Relaxed structures: amorphous Bi41Ti38Pb21 oxide

A learned potential made each cell by melting and quenching, and DFT then relaxed it at 0 K.

A cell of the glass, with its volume free (Bi16O62Pb8Ti15), relaxed in r2SCAN+rVV10:
101
Lattice="11.7157 0 0 0 11.7157 0 0 0 11.7157" pbc="T T T"
O 8.058 1.836 0.148
O 7.005 9.598 0.066
O 1.427 6.921 0.211
Ti 11.373 10.604 0.366
O 9.531 10.689 0.421
O 8.539 4.455 0.538
O 10.549 6.243 0.809
O 2.417 0.265 0.87
Ti 7.22 3.237 0.881
Bi 3.953 3.283 0.882
Ti 0.808 1.55 1.025
Ti 8.444 6.328 0.973
O 11.12 2.927 1.102
O 6.643 6.359 1.384
Bi 0.447 4.966 1.53
O 8.845 8.181 1.559
O 4.421 10.189 1.561
O 3.904 5.272 1.78
O 0.495 9.415 1.82
Ti 10.812 8.011 1.852
O 0.015 0.072 1.95
O 5.713 3.145 2.136
Bi 6.396 9.648 2.077
Pb 2.383 8.032 2.166
Ti 3.415 11.539 2.302
O 6.813 0.04 2.352
O 1.622 2.418 2.476
Pb 9.389 0.747 2.591
O 7.909 2.623 2.716
Ti 5.46 5.862 2.708
O 0.359 6.876 2.759
O 4.386 1.151 3.042
O 8.992 6.075 2.972
Ti 6.196 1.551 3.18
O 4.923 7.358 3.399
O 10.341 8.922 3.417
O 2.477 10.79 3.646
O 11.624 4.527 3.727
Bi 0.268 10.394 3.886
Ti 0.561 2.795 3.974
Bi 8.624 4.289 4.117
O 6.567 5.057 4.059
O 10.837 1.85 4.154
Pb 8.569 7.924 4.27
O 1.354 8.549 4.385
O 9.035 11.479 4.828
O 6.604 1.423 4.942
Bi 0.426 6.445 4.987
Bi 3.293 9.174 5.276
O 1.438 2.775 5.551
O 10.211 7.124 5.567
Ti 8.032 0.71 5.877
O 4.757 10.77 6.102
O 8.308 5.004 6.344
Pb 6.124 5.889 6.321
O 1.977 10.408 6.481
O 8.787 2.226 6.63
Pb 3.013 0.788 6.725
O 11.399 5.065 6.832
O 2.526 7.764 6.805
Bi 11.659 2.985 7.152
O 7.522 11.272 7.25
O 6.227 4.056 7.644
Pb 3.059 5.693 7.6
Bi 9.636 6.172 7.574
O 7.461 7.342 7.604
Ti 5.717 10.946 7.585
Ti 7.956 3.394 7.806
Bi 9.777 9.822 7.759
O 1.78 3.617 8.234
O 11.477 8.54 8.181
O 4.886 0.661 8.324
Bi 1.794 9.122 8.317
O 10.828 11.543 8.35
O 5.434 9.559 8.714
O 9.255 4.237 8.779
O 2.003 0.446 8.87
O 4.712 6.501 9.02
O 7.294 2.238 9.141
O 1.945 6.835 9.33
O 11.642 2.314 9.425
Bi 5.231 2.774 9.407
Bi 6.477 7.787 9.405
Ti 0.325 0.371 9.584
O 8.832 9.438 9.611
Ti 1.417 3.555 10.026
Pb 7.228 0.226 10.54
Bi 11.563 6.9 10.457
O 0.685 10.445 10.526
Pb 3.584 11.308 10.581
O 3.019 4.502 10.656
O 0.058 4.632 10.676
Bi 9.997 3.029 10.894
Bi 3.443 6.547 10.885
O 5.096 1.182 11.034
O 8.504 7.135 11.018
O 11.292 0.751 11.348
O 1.792 2.3 11.29
O 5.808 3.767 11.381
Ti 8.817 9.046 11.437
O 10.804 8.67 11.69

A cell of the glass, with its volume free (Bi16O62Pb8Ti15), relaxed in r2SCAN+rVV10:
101
Lattice="11.5985 0 0 0 11.5985 0 0 0 11.5985" pbc="T T T"
Bi 2.878 2.613 0.136
O 8.738 6.46 0.14
Pb 6.633 8.781 0.071
O 1.741 0.639 0.216
Ti 6.815 2.434 0.225
Bi 11.171 8.102 0.247
O 4.93 10.383 0.21
O 5.188 1.357 0.315
O 0.748 3.563 0.34
Pb 5.388 5.594 0.52
O 7.434 3.905 1.178
Bi 9.539 4.747 1.537
O 0.786 9.358 1.561
Ti 5.825 11.529 1.569
O 7.245 1.291 1.698
O 7.209 10.298 1.749
Bi 0.362 11.547 1.685
O 11.257 6.641 1.754
O 3.342 8.48 1.943
Pb 1.751 5.279 2.034
O 2.819 2.816 2.249
O 5.025 4.67 2.516
O 2.042 11.078 2.909
O 8.747 6.086 2.961
O 5.031 0.108 3.128
Ti 2.168 9.177 3.097
Bi 7.564 8.032 3.242
O 9.164 3.094 3.285
O 11.465 4.642 3.298
Pb 8.822 11.362 3.316
O 0.431 1.534 3.421
Bi 7.05 2.956 3.415
O 9.631 8.881 3.589
Bi 2.611 1.558 3.893
Bi 10.682 6.834 3.91
O 3.003 5.784 4.048
O 1.033 7.958 3.962
Ti 4.894 5.454 4.084
O 5.436 7.243 4.084
Bi 11.034 3.025 4.53
O 7.429 9.932 4.582
O 7.546 1.158 4.736
O 6.693 4.85 4.725
O 2.819 9.295 4.926
O 1.819 3.466 5.108
O 8.255 7.468 5.215
O 4.83 1.963 5.32
Bi 5.908 11.538 5.252
Ti 9.342 9.24 5.59
O 4.361 4.562 5.702
Ti 2.47 5.093 5.676
O 9.753 11.006 5.673
Bi 4.808 8.379 5.79
Ti 1.562 8.026 5.868
O 10.938 8.441 6.045
O 0.942 6.155 6.154
Bi 7.638 5.805 6.33
O 3.207 7.12 6.378
Ti 4.227 2.947 6.681
Pb 9.072 1.095 7.017
O 5.978 6.909 7.021
O 2.84 1.723 7.242
O 11.505 2.986 7.28
O 8.536 9.049 7.338
O 6.997 11.565 7.322
O 1.541 9.008 7.422
O 2.776 4.267 7.52
Bi 2.487 10.997 7.492
Pb 10.902 5.314 7.601
O 5.551 2.903 7.922
Ti 1.54 2.94 7.951
O 0.591 0.025 8.163
O 5.699 9.274 8.236
Ti 7.448 10.125 8.304
Pb 10.893 9.258 8.375
O 9.217 11.187 8.759
O 7.693 4.809 8.905
Ti 5.648 7.48 8.868
Ti 6.027 4.19 9.129
O 4.951 5.631 9.062
O 0.777 4.618 9.186
O 10.145 6.946 9.287
Bi 2.606 6.074 9.65
O 7.214 7.331 9.625
O 2.73 11.079 9.61
O 1.533 2.252 9.676
Pb 5.114 0.157 9.885
Ti 0.837 0.34 10.026
Ti 8.847 5.974 10.043
O 7.268 10.381 10.217
O 4.289 7.87 10.263
O 10.855 1.536 10.392
Ti 11.472 3.376 10.411
O 9.949 4.394 10.397
O 7.778 1.771 10.471
O 11.484 10.567 10.722
Bi 9.151 0.137 10.79
O 5.663 3.653 10.827
O 1.426 7.486 10.989
O 3.215 5.009 11.364
Bi 2.957 9.23 11.47

A cell of the glass, with its volume free (Bi16O60Pb8Ti14), relaxed in r2SCAN+rVV10:
98
Lattice="11.5885 0 0 0 11.5885 0 0 0 11.5885" pbc="T T T"
Bi 10.064 1.263 0.046
Bi 3.139 7.255 0.209
O 4.251 5.478 0.494
O 5.483 2.961 0.569
O 2.693 0.764 0.883
O 11.226 5.137 0.924
O 0.283 2.349 1.006
O 8.294 3.21 1.025
O 2.461 3.673 1.004
Ti 6.148 8.887 0.975
Bi 4.957 0.109 1.161
O 7.003 10.375 1.237
O 4.388 9.626 1.272
Ti 4.269 3.949 1.598
Ti 1.912 2.014 1.94
O 1.839 6.839 1.894
Bi 11.306 7.113 1.965
Pb 7.212 5.675 2.137
Bi 10.386 3.773 2.354
O 6.074 7.823 2.524
O 9.595 5.81 2.809
O 3.509 2.625 2.871
O 5.127 4.723 3.003
Pb 7.083 1.968 3.237
Pb 2.787 9.818 3.202
O 4.567 0.038 3.31
O 1.379 1.064 3.515
O 0.609 3.89 3.507
O 3.584 7.71 3.747
Pb 11.041 11.209 3.672
O 7.609 3.956 3.915
Bi 2.359 5.863 4.077
O 0.099 6.7 4.102
Ti 5.364 7.374 4.232
O 0.473 9.338 4.226
O 8.748 1.238 4.504
O 6.941 6.272 4.465
Bi 3.516 1.562 4.726
Ti 6.095 4.606 4.886
O 5.488 2.638 5.024
Bi 9.723 6.077 5.05
Bi 0.19 2.717 5.288
O 4.575 5.835 5.282
O 3.395 10.368 5.394
Bi 5.698 10.708 5.445
O 5.734 8.599 5.462
Ti 0.584 8.241 5.694
O 2.175 3.248 5.773
O 10.597 11.473 5.827
O 1.891 6.916 5.926
O 10.523 4.367 5.989
O 7.99 10.339 6.019
Ti 8.806 0.401 6.075
O 10.596 7.7 6.435
O 6.465 4.325 6.699
O 7.019 1.153 6.789
Ti 5.865 2.64 7.034
O 1.264 9.375 7.002
Bi 8.252 8.459 7.204
Ti 2.909 10.377 7.218
Pb 3.807 6.827 7.305
O 4.1 2.509 7.375
O 4.868 10.924 7.409
O 0.42 2.851 7.716
O 2.25 0.352 7.777
Ti 2.368 3.155 7.76
O 9.284 1.097 7.881
Pb 11.267 11.151 8.049
O 2.727 4.824 8.157
Bi 10.091 3.502 8.28
O 6.284 8.663 8.282
O 9.582 9.52 8.438
Ti 7.539 1.016 8.746
O 3.408 9.46 8.794
O 6.371 2.455 8.886
O 8.126 6.993 9.112
Bi 0.201 7.261 9.167
Ti 5.149 10.204 9.159
O 6.97 11.017 9.193
O 10.715 5.411 9.292
O 4.997 6.472 9.538
O 2.442 2.524 9.676
Ti 6.383 7.557 9.785
Pb 4.646 4.262 9.871
Bi 2.376 0.449 10.112
O 4.451 0.02 10.227
O 10.65 2.804 10.292
O 7.292 4.553 10.417
O 8.132 1.521 10.512
O 1.627 6.413 10.548
Pb 9.119 9.707 10.619
O 10.868 11.24 10.58
O 5.507 9.009 10.659
Bi 8.989 6.054 10.804
O 10.562 7.818 10.804
Bi 0.946 4.054 10.994
Ti 7.19 2.996 11.26
O 7.271 7.524 11.578

A cell of the glass, with its volume free (Bi16O62Pb8Ti15), relaxed in r2SCAN+rVV10:
101
Lattice="11.5493 0 0 0 11.5493 0 0 0 11.5493" pbc="T T T"
Bi 7.146 2.237 0.119
Ti 5.778 8.58 0.148
O 11.415 0.415 0.222
O 4.691 4.942 0.512
O 3.85 1.912 0.842
O 6.537 7.071 0.943
O 9.434 5.765 1.114
O 2.386 7.553 1.093
Ti 4.752 0.435 1.178
O 1.885 4.416 1.487
Bi 1.24 10.55 1.463
Ti 9.204 4.034 1.607
O 10.727 2.893 1.806
Bi 8.552 7.66 1.831
O 5.725 9.522 1.824
O 3.461 10.786 1.804
O 6.319 0.983 1.926
O 7.45 3.597 1.899
Bi 0.521 6.851 1.927
Pb 5.455 5.633 2.601
O 0.146 8.91 2.579
Ti 4.317 9.438 3.04
O 1.206 0.363 3.066
Ti 2.058 4.443 3.271
O 9.123 9.629 3.325
O 7.644 6.67 3.452
O 10.203 7.078 3.477
Bi 7.42 11.001 3.54
Bi 11.049 1.749 3.633
O 9.376 4.205 3.628
O 4.487 7.709 3.632
O 1.585 6.196 3.67
O 8.584 1.226 3.9
Pb 3.925 1.778 3.884
O 3.695 4.096 3.91
O 2.496 9.531 3.943
O 0.911 3.33 4.131
Ti 10.588 8.948 4.238
O 5.026 10.604 4.21
Ti 9.1 5.795 4.37
Bi 7.378 2.848 4.511
O 11.394 10.514 4.864
Ti 1.639 10.863 4.886
Pb 2.741 7.615 5.221
O 5.755 1.603 5.278
O 2.439 1.003 5.44
O 0.182 8.004 5.627
O 9.217 8.395 5.724
O 7.719 5.406 5.78
Bi 6.576 7.454 5.8
O 7.276 10.389 5.806
O 10.207 5.646 5.854
O 11.259 1.993 6.205
Bi 5.237 10.97 6.384
O 8.418 2.733 6.453
Bi 0.384 4.152 6.466
O 4.81 8.853 6.477
O 2.136 10.302 6.582
Ti 10.513 7.283 6.811
O 9.508 11.512 6.806
Ti 8.704 9.875 6.983
Ti 9.81 1.725 7.283
Ti 8.661 4.677 7.363
O 5.327 6.542 7.372
Bi 1.818 1.181 7.57
O 7.292 8.409 7.636
O 0.448 6.39 7.76
Bi 5.68 2.718 7.94
O 1.895 3.358 7.867
O 10.287 3.754 7.885
O 10.262 8.832 8.004
Pb 3.261 5.33 8.1
O 9.248 6.27 8.146
Bi 1.151 8.978 8.089
Ti 5.098 8.155 8.312
O 3.852 1.061 8.355
O 7.337 4.171 8.438
O 3.298 8.167 8.838
O 5.446 10.109 8.785
O 8.294 10.417 8.794
O 6.703 1.262 9.032
O 10.372 1.296 9.063
O 0.952 10.808 9.204
O 4.685 4.019 9.409
Pb 8.406 7.961 9.525
Pb 11.444 5.895 9.805
Bi 3.729 10.864 9.782
O 5.827 7.434 9.925
Ti 7.064 11.183 9.911
Bi 10.499 10.982 10.066
O 2.423 5.821 10.249
O 0.897 8.092 10.374
Pb 6.408 5.31 10.561
Ti 2.59 7.612 10.843
O 5.332 0.028 11.026
O 7.113 9.529 11.022
O 8.181 0.402 11.147
Pb 11.239 2.571 11.119
O 4.009 8.93 11.194
Bi 3.146 3.781 11.315
O 9.075 3.211 11.405

A cell of the glass, with its volume free (Bi16O63Pb9Ti15), relaxed in r2SCAN+rVV10:
103
Lattice="11.6775 0 0 0 11.6775 0 0 0 11.6775" pbc="T T T"
Pb 4.258 7.949 0.138
Ti 8.097 8.005 0.158
Bi 9.914 11.025 0.314
O 0.312 11.659 0.345
Bi 1.32 4.039 0.449
O 6.3 8.508 0.782
Pb 6.352 4.694 0.939
O 9.359 4.132 1.002
O 6.798 2.089 1.25
O 0.074 2.403 1.656
Ti 9.936 2.472 1.704
O 4.518 6.386 1.683
Bi 0.818 8.496 1.819
O 2.451 1.156 1.887
O 8.434 8.279 1.99
O 10.661 9.713 1.968
O 6.498 10.943 1.998
Ti 0.878 0.37 2.125
O 9.39 0.664 2.12
O 1.649 10.334 2.47
Ti 6.757 9.211 2.585
Bi 3.864 11.059 2.72
Bi 7.098 1.036 3.049
Bi 3.797 3.894 3.018
O 1.639 4.749 3.021
Pb 9.858 5.626 3.076
O 2.629 7.781 3.175
O 4.951 9.101 3.206
Ti 4.412 7.183 3.284
O 11.498 7.555 3.386
O 9.877 2.944 3.498
O 6.139 3.57 3.509
Ti 9.594 8.899 3.572
O 0.206 0.644 3.798
O 4.998 1.006 3.784
O 6.372 7.226 3.792
O 8.02 9.854 3.892
Bi 0.525 2.937 4.131
O 4.022 5.646 4.278
O 9.091 7.368 4.541
O 2.949 2.821 4.64
Pb 1.507 6.331 4.566
O 3.031 11.391 4.656
Pb 9.92 0.344 4.82
O 8.333 4.915 4.813
O 10.625 9.78 4.774
O 11.074 4.801 4.977
Ti 6.737 3.72 5.177
Ti 7.411 6.664 5.159
Ti 3.866 1.279 5.318
Bi 1.098 9.772 5.543
O 8.073 2.544 5.831
Ti 9.66 3.68 5.759
O 5.257 2.793 5.984
O 10.98 2.249 6.056
O 6.229 5.311 6.052
Pb 5.893 9.648 6.506
O 7.296 7.738 6.605
O 0.071 11.292 6.566
O 2.285 1.29 6.687
Bi 4.082 4.656 6.727
O 4.716 0.402 6.799
Bi 10.702 6.584 6.958
O 2.866 9.935 7.191
O 9.627 4.523 7.318
O 4.327 6.826 7.293
O 0.129 8.663 7.254
Ti 0.553 1.271 7.49
Pb 6.529 1.542 7.8
Ti 3.185 11.592 7.86
Bi 10.243 10.179 8
O 7.079 10.871 8.02
O 0.721 5.822 8.066
O 0.337 2.903 8.371
O 10.587 0.614 8.465
Bi 6.211 6.653 8.455
O 2.88 3.945 8.573
O 5.3 4.531 8.552
Pb 3.088 8.114 8.579
O 5.337 8.789 8.661
O 1.551 0.317 8.871
O 9.884 7.142 8.851
Pb 9.857 2.575 9.053
Ti 1.198 4.417 9.108
O 4.113 11.539 9.411
Ti 4.032 4.729 10.027
O 11.006 9.774 9.968
Bi 6.261 10.429 9.963
O 6.997 0.849 10.145
Bi 11.448 7.707 10.127
O 4.742 6.484 10.237
O 2.258 5.374 10.524
O 7.422 3.683 10.621
O 11.521 4.441 10.601
O 1.867 2.568 10.725
O 8.182 9.359 10.655
Bi 9.243 5.183 10.753
Bi 2.25 0.556 10.899
O 7.464 6.41 11.198
Ti 7.612 2.049 11.3
O 9.437 1.719 11.464
O 4.511 3.879 11.486
O 9.999 7.206 11.657

A cell of the glass, with its volume free (Bi16O62Pb8Ti15), relaxed in r2SCAN+rVV10:
101
Lattice="11.4947 0 0 0 11.4947 0 0 0 11.4947" pbc="T T T"
O 1.684 0.984 0.019
O 2.4 5.721 0.039
Ti 6.007 2.42 0.124
O 8.667 11.117 0.062
O 5.431 0.588 0.232
Ti 6.844 5.954 0.492
O 8.71 5.297 0.902
O 10.069 2.316 0.963
O 6.378 4.138 0.984
O 3.533 7.956 1.144
Ti 8.664 1.026 1.211
Bi 3.511 0.416 1.303
O 4.325 2.498 1.391
O 1.781 3.206 1.417
O 0.309 6.839 1.38
Ti 1.623 8.159 1.404
O 0.875 9.788 1.393
Ti 1.204 5.003 1.54
O 9.199 8.558 1.583
Pb 7.042 9.095 1.738
O 6.565 6.817 1.988
O 7.19 1.785 2.171
Pb 9.825 6.373 2.542
O 9.532 0.268 2.662
Ti 3.451 3.465 2.691
O 2.713 5.213 2.717
O 11.398 4.613 2.776
Pb 11.229 2.346 2.933
Pb 10.562 9.833 2.894
Bi 7.208 3.733 3.006
Pb 4.333 6.848 3.316
O 1.833 7.968 3.349
O 4.699 11.077 3.524
O 5.1 4.009 3.637
O 6.686 9.039 3.921
O 2.807 2.417 3.972
O 9.442 2.996 4.3
Ti 5.339 9.977 4.741
O 6.585 6.109 5.041
Ti 2.016 8.749 4.972
Bi 4.751 1.523 5.174
O 3.809 8.954 5.185
O 0.947 10.178 5.223
O 3.846 5.585 5.45
Pb 1.625 5.319 5.512
Bi 7.901 7.81 5.487
Ti 5.494 4.837 5.602
Bi 8.566 0.774 5.72
Bi 1.134 0.897 5.667
O 6.558 3.156 5.67
O 6.093 11.291 5.816
Ti 9.917 3.676 5.914
O 3.246 0.265 6.223
O 0.145 3.114 6.22
O 9.631 5.44 6.212
O 8.557 9.999 6.328
O 10.574 0.209 6.449
O 1.655 7.623 6.359
O 6.25 8.733 6.572
O 9.009 2.603 7.037
Bi 10.626 9.601 6.973
O 4.61 2.297 7.358
O 2.13 4.225 7.475
O 5.61 4.891 7.483
Ti 6.87 10.281 7.544
O 8.554 7.398 7.551
O 7.602 0.563 7.703
O 1.308 1.364 7.76
Bi 3.48 8.302 7.796
Bi 6.788 2.939 7.932
Ti 9.486 5.847 8.118
Ti 0.726 3.16 8.152
Bi 3.42 0.679 8.33
O 10.995 4.616 8.415
O 2.222 9.933 8.384
O 5.205 10.696 8.425
Pb 6.544 6.943 8.732
Bi 3.843 4.369 8.884
O 8.119 4.982 8.881
O 10.526 10.086 9.021
O 2.974 6.519 9.063
O 7.574 9.589 9.095
Pb 9.358 0.633 9.408
O 10.197 6.96 9.54
O 2.071 3.187 9.734
O 11.218 2.315 9.799
O 4.48 8.35 9.856
O 5.383 2.889 10.027
Bi 0.816 6.154 9.976
Bi 1.339 10.272 10.39
Bi 9.198 8.722 10.54
Bi 5.525 10.153 10.51
Bi 9.481 3.835 10.911
O 7.485 7.366 10.878
O 1.615 8.149 10.861
O 5.173 5.995 10.997
Ti 3.682 7.044 11.001
O 3.423 10.591 11.004
O 7.811 2.159 11.091
Ti 1.04 2.615 11.1
O 0.116 4.456 11.425
